Relaxed surfaces of CaP (P-62m)

Miller indices refer to the conventional cell with roughly a = 7.6 Å, c = 5.7 Å. A slab's termination, or an adsorbate's site, needn't be the most stable one. Unless it was free, the lattice is the bulk crystal's, which may come from another functional.

A (11-20) slab (18 Ca and 18 P atoms), relaxed in r2SCAN+rVV10 with the first 12 atoms held:
36
Lattice="5.704 0 0 0 13.1811 0 0 0 25.4493" pbc="T T F"
Ca 0 4.235 11.315
Ca 0 8.946 11.315
Ca 0 0 11.59
P 1.702 2.197 12.675
P 4.002 2.197 12.675
P 1.12 6.591 12.675
P 4.583 6.591 12.675
P 1.702 10.984 12.675
P 4.002 10.984 12.675
Ca 2.852 4.559 13.848
Ca 2.852 8.622 13.848
Ca 2.852 0 14.134
Ca 0 2.365 7.845
Ca 0 10.816 7.845
Ca 0 6.591 8.046
P 1.723 4.402 8.811
P 3.981 4.402 8.811
P 1.723 8.779 8.811
P 3.981 8.779 8.811
P 1.133 0 8.868
P 4.571 0 8.868
Ca 2.852 2.018 10.048
Ca 2.852 11.163 10.048
Ca 2.852 6.591 10.34
Ca 0 2.364 15.117
Ca 0 10.818 15.117
Ca 0 6.591 15.385
P 1.113 0 16.533
P 4.591 0 16.533
P 1.694 4.391 16.485
P 4.01 4.391 16.485
P 1.694 8.79 16.485
P 4.01 8.79 16.485
Ca 2.852 2.042 17.448
Ca 2.852 11.139 17.448
Ca 2.852 6.591 17.681

A (10-10) slab (12 Ca and 12 P atoms), relaxed in r2SCAN+rVV10:
24
Lattice="5.704 0 0 0 7.6101 0 0 0 26.3218" pbc="T T F"
Ca 0 5.484 7.684
P 1.729 7.577 7.724
P 3.975 7.577 7.724
Ca 2.852 2.419 7.949
Ca 0 1.037 9.848
P 1.118 3.798 9.774
P 4.586 3.798 9.774
Ca 2.852 6.176 9.915
Ca 2.852 2.618 11.86
P 1.704 0.003 12.125
P 4 0.003 12.125
Ca 0 5.165 12.188
Ca 0 1.36 14.134
P 1.704 3.808 14.197
P 4 3.808 14.197
Ca 2.852 6.423 14.461
Ca 2.852 2.371 16.407
Ca 0 4.842 16.474
P 1.118 7.603 16.548
P 4.586 7.603 16.548
Ca 2.852 6.224 18.372
Ca 0 1.679 18.638
P 1.729 3.772 18.598
P 3.975 3.772 18.598

A (10-11) slab (18 Ca and 18 P atoms), relaxed in r2SCAN+rVV10 with the first 12 atoms held:
36
Lattice="7.6101 0 0 3.8051 8.7161 0 0 0 27.3905" pbc="T T F"
Ca 5.264 5.599 11.823
Ca 2.445 0.531 12.438
P 3.805 3.186 12.391
P 7.61 6.732 13.132
Ca 8.783 4.063 13.153
P 7.61 1.525 13.829
Ca 10.33 7.466 13.979
P 3.805 4.69 14.13
Ca 4.978 2.152 14.806
P 7.61 8.199 14.827
Ca 6.25 5.684 15.521
P 7.61 3.029 15.568
Ca 5.24 1.74 7.597
P 7.544 8.22 8.064
Ca 6.319 5.614 8.259
P 7.553 3.014 8.676
Ca 1.168 0.324 8.869
P 3.842 6.471 9.461
Ca 2.667 3.755 9.736
P 3.76 0.997 9.815
Ca 8.821 7.146 10.423
P 7.6 4.403 10.48
Ca 6.235 1.942 11.239
P 3.819 8.001 11.224
Ca 1.475 0.623 16.124
P 3.82 6.946 16.737
Ca 2.403 4.251 16.858
P 3.834 1.753 17.381
Ca 8.808 7.762 17.541
Ca 6.456 2.511 18.234
P 7.502 5.238 18.152
P 3.842 8.471 18.457
P 3.771 3.108 19.179
Ca 4.803 5.822 19.184
Ca 2.563 0.611 19.637
P 7.376 6.722 19.746

A (11-21) slab (24 Ca and 24 P atoms), relaxed in r2SCAN+rVV10 with the first 21 atoms held:
48
Lattice="9.5105 0 0 0.3763 9.503 0 0 0 27.3586" pbc="T T F"
Ca 8.799 2.583 11.765
Ca 2.929 8.689 11.765
P 5.821 2.548 11.951
Ca 5.754 5.53 11.993
P 2.776 5.716 11.951
Ca 9.491 6.305 12.289
Ca 6.675 9.234 12.289
P 9.591 9.219 12.274
Ca 3.025 2.908 12.527
P 1.048 1.008 13.518
P 7.863 4.511 13.841
P 4.818 7.678 13.841
Ca 5.974 2.475 14.93
Ca 2.709 5.871 14.93
P 9.242 5.836 15.117
P 6.197 9.004 15.117
Ca 9.175 8.819 15.159
P 3.125 3.004 15.44
Ca 3.025 0.09 15.455
Ca 0.21 3.019 15.455
Ca 6.446 6.196 15.693
P 7.392 1.155 7.728
P 1.447 7.34 7.728
Ca 9.043 5.409 8.633
Ca 5.762 8.822 8.633
P 8.848 2.451 8.792
P 2.799 8.744 8.792
Ca 2.112 2.03 8.984
P 6.18 5.94 9.02
Ca 6.141 3.071 9.172
Ca 3.312 6.015 9.172
Ca 9.437 9.07 9.285
P 7.463 7.174 10.39
P 4.425 1.274 10.663
P 1.448 4.371 10.663
P 4.426 4.254 16.778
P 7.858 1.539 17.054
P 1.849 7.791 17.054
Ca 9.337 5.85 18.016
Ca 6.215 9.098 18.016
Ca 2.607 2.506 18.198
P 9.29 2.83 18.34
P 3.196 9.171 18.34
Ca 6.572 3.535 18.627
P 6.563 6.308 18.613
Ca 3.792 6.427 18.627
Ca 9.867 9.484 18.865
P 7.974 7.664 19.637
